Relaxed surfaces of GdAuO3 (Pbcm)

Miller indices refer to the conventional cell with roughly a = 3.9 Å, b = 12.8 Å, c = 5.5 Å. A slab's termination, or an adsorbate's site, needn't be the most stable one. Unless it was free, the lattice is the bulk crystal's, which may come from another functional.

A (100) slab (16 Au, 16 Gd and 48 O atoms), relaxed in r2SCAN:
80
Lattice="5.5803 0 0 0 12.7961 0 0 0 28.9869" pbc="T T F"
O 2.827 0.799 7.77
O 5.544 0.799 7.77
O 0.037 5.6 7.77
O 2.753 5.6 7.77
O 0 9.597 7.827
O 2.79 9.597 7.827
Gd 1.395 7.354 7.961
Gd 4.185 11.84 7.961
Au 4.185 2.083 8.412
Au 1.395 4.315 8.411
Au 4.185 8.617 8.891
Au 1.395 10.577 8.891
O 0 3.2 9.344
O 2.79 3.2 9.344
Gd 1.395 1.057 9.604
Gd 4.185 5.341 9.604
O 2.804 7.49 9.749
O 5.566 7.49 9.749
O 0.014 11.704 9.748
O 2.776 11.704 9.748
O 2.797 0.963 11.539
O 5.573 0.963 11.539
O 0.007 5.435 11.539
O 2.783 5.435 11.539
Gd 1.395 7.4 11.624
Gd 4.185 11.793 11.624
O 0 9.597 11.848
O 2.79 9.597 11.848
Au 4.185 2.162 12.284
Au 1.395 4.236 12.285
Au 4.185 8.569 12.835
Au 1.395 10.625 12.835
O 0 3.199 13.278
O 2.79 3.199 13.278
Gd 1.395 1.008 13.535
Gd 4.185 5.391 13.535
O 2.794 7.375 13.576
O 5.576 7.375 13.576
O 0.004 11.82 13.576
O 2.786 11.82 13.576
O 2.794 0.977 15.411
O 5.576 0.977 15.411
O 0.004 5.422 15.41
O 2.786 5.422 15.41
Gd 1.395 7.406 15.452
Gd 4.185 11.789 15.452
O 0 9.597 15.709
O 2.79 9.597 15.709
Au 4.185 2.171 16.152
Au 1.395 4.227 16.152
Au 4.185 8.56 16.703
Au 1.395 10.634 16.702
O 0 3.199 17.139
O 2.79 3.199 17.139
Gd 1.395 1.002 17.363
Gd 4.185 5.395 17.363
O 2.797 7.361 17.448
O 5.573 7.361 17.448
O 0.007 11.833 17.448
O 2.783 11.833 17.448
O 2.804 1.092 19.238
O 5.566 1.092 19.238
O 0.014 5.306 19.238
O 2.776 5.306 19.238
Gd 1.395 7.455 19.383
Gd 4.185 11.739 19.383
O 0 9.598 19.643
O 2.79 9.598 19.643
Au 4.185 2.219 20.096
Au 1.395 4.179 20.096
Au 4.185 8.481 20.575
Au 1.395 10.713 20.576
Gd 1.395 0.956 21.026
Gd 4.185 5.442 21.025
O 0 3.199 21.16
O 2.79 3.199 21.16
O 2.827 7.197 21.217
O 5.544 7.197 21.217
O 0.037 11.998 21.217
O 2.753 11.998 21.217

A (010) slab (8 Au, 8 Gd and 24 O atoms), relaxed in r2SCAN:
40
Lattice="5.5803 0 0 0 7.7137 0 0 0 26.2136" pbc="T T F"
O 2.881 1.099 7.681
O 5.49 1.099 7.681
O 2.881 4.956 7.681
O 5.49 4.956 7.681
Gd 4.185 3.087 8.003
Gd 4.185 6.943 8.003
Au 1.395 1.754 8.782
Au 1.395 5.611 8.782
O 0.001 2.715 9.917
O 2.789 2.715 9.917
O 0.001 6.572 9.917
O 2.789 6.572 9.917
Au 4.185 1.705 10.947
Au 4.185 5.562 10.947
O 2.8 0.941 12.131
O 5.57 0.941 12.131
Gd 1.395 2.949 12.092
O 2.8 4.798 12.131
O 5.57 4.798 12.131
Gd 1.395 6.806 12.092
Gd 4.185 0.908 14.122
O 0.01 2.915 14.083
O 2.78 2.915 14.083
Gd 4.185 4.764 14.122
O 0.01 6.772 14.083
O 2.78 6.772 14.083
Au 1.395 2.151 15.266
Au 1.395 6.008 15.266
O 2.791 1.142 16.296
O 5.579 1.142 16.296
O 2.791 4.999 16.296
O 5.579 4.999 16.296
Au 4.185 2.103 17.431
Au 4.185 5.96 17.431
Gd 1.395 0.77 18.21
Gd 1.395 4.627 18.21
O 0.09 2.758 18.532
O 2.7 2.758 18.532
O 0.09 6.615 18.532
O 2.7 6.615 18.532

A (111) slab (32 Au, 32 Gd and 96 O atoms), relaxed in r2SCAN:
160
Lattice="13.5669 0 0 4.5906 13.1836 0 0 0 27.3822" pbc="T T F"
O 7.439 3.076 7.841
O 14.222 3.076 7.841
Au 2.424 3.969 8.026
Au 9.208 3.969 8.026
O 3.985 5.181 8.072
O 10.768 5.181 8.072
O 9.588 11.736 8.124
O 16.371 11.736 8.124
O 1.62 0.285 8.583
O 8.403 0.285 8.583
O 7.377 6.861 8.579
O 14.161 6.861 8.579
Gd 6.115 4.92 8.858
Gd 12.898 4.92 8.858
O 3.82 9.167 8.863
O 10.604 9.167 8.863
Au 6.878 1.5 8.954
Au 13.662 1.5 8.954
Gd 4.958 11.44 9.005
Gd 11.741 11.44 9.005
Au 8.914 10.165 9.14
Au 15.698 10.165 9.14
O 5.102 2.446 9.164
O 11.886 2.446 9.164
Gd 3.754 0.074 9.311
Gd 10.538 0.074 9.311
Gd 2.922 6.993 9.357
Gd 9.706 6.993 9.357
O 7.229 11.182 9.575
O 14.013 11.182 9.575
O 1.818 4.745 9.674
O 8.602 4.745 9.674
O 6.158 0.035 10.1
O 12.942 0.035 10.1
O 5.045 6.602 10.136
O 11.829 6.602 10.136
Au 6.648 7.757 10.189
Au 13.431 7.757 10.189
O 8.356 8.748 10.452
O 15.14 8.748 10.452
O 2.828 2.134 10.781
O 9.612 2.134 10.781
Au 4.571 3.082 10.989
Au 11.354 3.082 10.989
O 6.177 4.262 11.084
O 12.96 4.262 11.084
O 4.976 10.949 11.186
O 11.759 10.949 11.186
O 2.709 6.208 11.57
O 9.493 6.208 11.57
O 8.417 12.785 11.588
O 15.201 12.785 11.588
Gd 1.585 4.068 11.89
Gd 8.369 4.068 11.89
Gd 7.3 10.634 11.939
Gd 14.083 10.634 11.939
O 6.034 8.449 11.987
O 12.818 8.449 11.987
Au 2.27 0.726 12.089
Au 9.054 0.726 12.089
Au 4.292 9.411 12.215
Au 11.076 9.411 12.215
O 7.347 1.732 12.343
O 14.131 1.732 12.343
Gd 5.004 6.016 12.436
Gd 11.787 6.016 12.436
Gd 10.636 12.665 12.362
Gd 17.42 12.665 12.362
O 3.899 3.915 12.673
O 10.682 3.915 12.673
O 9.494 10.513 12.681
O 16.278 10.513 12.681
O 7.204 5.818 13.13
O 13.987 5.818 13.13
Au 8.781 7.02 13.225
Au 15.565 7.02 13.225
O 6.165 12.411 13.165
O 12.949 12.411 13.165
O 3.727 7.988 13.497
O 10.51 7.988 13.497
O 5.045 1.378 13.886
O 11.828 1.378 13.886
Au 6.774 2.346 14.157
Au 13.557 2.346 14.157
O 7.197 10.138 14.217
O 13.98 10.138 14.217
O 1.568 3.547 14.252
O 8.351 3.547 14.252
O 4.873 5.451 14.709
O 11.656 5.451 14.709
O 10.652 12.037 14.701
O 17.435 12.037 14.701
Gd 3.768 3.349 14.947
Gd 10.551 3.349 14.947
O 8.208 7.633 15.039
O 14.991 7.633 15.039
Gd 9.509 9.884 15.02
Gd 16.293 9.884 15.02
Au 9.07 13.138 15.167
Au 15.853 13.138 15.167
Au 6.501 8.64 15.293
Au 13.285 8.64 15.293
O 2.737 0.917 15.395
O 9.521 0.917 15.395
Gd 6.062 11.915 15.443
Gd 12.846 11.915 15.443
Gd 7.186 5.298 15.493
Gd 13.97 5.298 15.493
O 6.062 3.158 15.812
O 12.846 3.158 15.812
O 4.945 9.764 15.794
O 11.728 9.764 15.794
O 8.386 11.601 16.197
O 15.17 11.601 16.197
O 2.595 5.104 16.298
O 9.378 5.104 16.298
Au 4.201 6.284 16.393
Au 10.984 6.284 16.393
O 5.943 7.232 16.601
O 12.727 7.232 16.601
O 0.415 0.618 16.93
O 7.199 0.618 16.93
Au 2.124 1.609 17.193
Au 8.907 1.609 17.193
O 3.726 2.763 17.247
O 10.51 2.763 17.247
O 9.397 9.331 17.282
O 16.18 9.331 17.282
O 6.953 4.62 17.708
O 13.737 4.62 17.708
O 6.133 11.368 17.807
O 12.916 11.368 17.807
Gd 5.849 2.372 18.025
Gd 12.633 2.372 18.025
Gd 5.017 9.292 18.071
Gd 11.801 9.292 18.071
O 3.669 6.92 18.218
O 10.453 6.92 18.218
Au 4.448 12.384 18.242
Au 11.232 12.384 18.242
Au 8.677 7.865 18.428
Au 15.46 7.865 18.428
Gd 8.404 11.109 18.378
Gd 15.188 11.109 18.378
O 4.951 0.198 18.519
O 11.735 0.198 18.519
Gd 2.657 4.445 18.524
Gd 9.44 4.445 18.524
O 1.394 2.505 18.803
O 8.178 2.505 18.803
O 7.152 9.081 18.799
O 13.935 9.081 18.799
O 4.787 4.184 19.31
O 11.57 4.184 19.31
O 3.774 10.813 19.259
O 10.558 10.813 19.259
Au 6.347 5.397 19.357
Au 13.131 5.397 19.357
O 8.116 6.29 19.541
O 14.9 6.29 19.541

A (101) slab (32 Au, 32 Gd and 96 O atoms), relaxed in r2SCAN:
160
Lattice="12.7961 0 0 0 13.5669 0 0 0 28.0999" pbc="T T F"
O 0.843 2.797 7.722
O 0.843 9.58 7.722
O 11.933 6.186 7.778
O 11.933 12.969 7.778
Au 2.036 4.354 7.925
O 2.96 6.1 7.934
Au 2.036 11.137 7.925
O 2.96 12.883 7.934
Gd 0.891 0.686 8.526
Gd 0.891 7.47 8.526
Gd 11.678 4.023 8.701
Gd 11.678 10.806 8.701
Au 10.628 0.072 9.13
O 9.601 5.158 9.065
Au 10.628 6.855 9.13
O 9.601 11.942 9.066
O 7.321 1.619 9.333
O 11.692 1.772 9.326
O 5.479 4.998 9.313
O 7.321 8.402 9.333
O 11.692 8.556 9.326
O 5.479 11.782 9.313
O 3.292 1.58 9.428
O 0.933 4.962 9.383
Au 4.243 6.567 9.406
O 3.292 8.363 9.428
O 0.933 11.746 9.383
Au 4.243 13.35 9.406
Gd 5.494 2.836 10.09
Gd 7.482 6.098 10.091
Gd 5.494 9.619 10.09
Gd 7.482 12.882 10.091
O 9.556 0.616 10.733
Au 8.563 2.341 10.694
O 9.556 7.399 10.733
Au 8.563 9.125 10.694
O 0.996 0.551 10.836
O 0.996 7.335 10.836
O 5.414 0.446 10.857
O 7.413 3.937 10.897
O 11.894 4.034 10.921
O 5.414 7.23 10.857
O 7.413 10.721 10.897
O 11.894 10.817 10.921
Au 2.205 2.127 11.034
O 3.177 3.862 11.049
Au 2.205 8.911 11.034
O 3.177 10.646 11.049
Gd 11.783 1.678 11.725
Gd 1.053 5.142 11.721
Gd 11.783 8.462 11.725
Gd 1.053 11.925 11.721
O 9.669 2.955 12.279
Au 10.66 4.698 12.301
O 9.669 9.739 12.279
Au 10.66 11.482 12.301
O 5.412 2.814 12.421
O 7.397 6.249 12.411
O 5.412 9.597 12.421
O 7.397 13.032 12.411
O 1.008 2.808 12.465
O 11.842 6.282 12.511
O 1.008 9.592 12.465
O 11.842 13.066 12.511
Au 4.241 4.395 12.646
Au 4.241 11.179 12.646
O 3.224 6.121 12.67
O 3.224 12.904 12.67
Gd 5.417 0.59 13.139
Gd 5.417 7.374 13.139
Gd 7.439 3.969 13.294
Gd 7.439 10.752 13.294
Au 8.59 0.183 13.818
Au 8.59 6.967 13.818
O 9.584 5.24 13.885
O 9.584 12.023 13.885
O 7.407 1.765 13.984
O 5.463 5.079 14.039
O 7.407 8.548 13.984
O 5.463 11.862 14.039
O 11.861 1.807 14.061
O 1.009 5.121 14.115
O 11.861 8.591 14.061
O 1.009 11.905 14.115
O 3.186 1.646 14.215
O 3.186 8.43 14.215
Au 2.192 6.703 14.282
Au 2.192 13.486 14.282
Gd 1.041 2.917 14.806
Gd 1.041 9.7 14.806
Gd 11.815 6.295 14.961
Gd 11.815 13.079 14.961
O 9.622 0.765 15.43
O 9.622 7.548 15.43
Au 10.639 2.49 15.454
Au 10.639 9.274 15.454
O 5.444 0.604 15.589
O 7.406 4.078 15.635
O 5.444 7.387 15.589
O 7.406 10.861 15.635
O 0.999 0.637 15.689
O 11.81 4.072 15.679
O 0.999 7.42 15.689
O 11.81 10.856 15.679
Au 4.262 2.187 15.799
O 3.27 3.931 15.821
Au 4.262 8.971 15.799
O 3.27 10.714 15.821
Gd 7.451 1.744 16.379
Gd 5.385 5.208 16.375
Gd 7.451 8.528 16.379
Gd 5.385 11.991 16.375
O 9.575 3.024 17.051
Au 8.603 4.758 17.066
O 9.575 9.807 17.051
Au 8.603 11.542 17.066
O 1.014 2.949 17.203
O 5.496 2.852 17.179
O 11.812 6.44 17.243
O 5.496 9.636 17.179
O 1.014 9.732 17.203
O 11.812 13.223 17.243
O 7.394 6.335 17.264
O 7.394 13.118 17.264
Au 2.165 4.545 17.406
O 3.158 6.27 17.367
Au 2.165 11.328 17.406
O 3.158 13.053 17.367
Gd 1.084 0.788 18.009
Gd 11.892 4.05 18.01
Gd 1.084 7.571 18.009
Gd 11.892 10.834 18.01
Au 10.641 0.319 18.694
O 7.331 1.924 18.717
O 9.69 5.306 18.671
Au 10.641 7.103 18.694
O 7.331 8.707 18.717
O 9.69 12.09 18.671
O 11.877 1.888 18.787
O 5.294 5.114 18.774
O 0.923 5.267 18.767
O 11.877 8.671 18.787
O 5.294 11.897 18.774
O 0.923 12.051 18.767
Au 4.23 0.03 18.97
O 3.203 1.728 19.034
Au 4.23 6.814 18.97
O 3.203 8.511 19.034
Gd 5.28 2.863 19.399
Gd 5.28 9.647 19.399
Gd 7.289 6.199 19.573
Gd 7.289 12.983 19.573
O 9.358 0.786 20.166
Au 8.434 2.532 20.175
O 9.358 7.569 20.166
Au 8.434 9.315 20.175
O 5.535 0.7 20.322
O 5.535 7.483 20.322
O 7.241 4.089 20.377
O 7.241 10.872 20.378
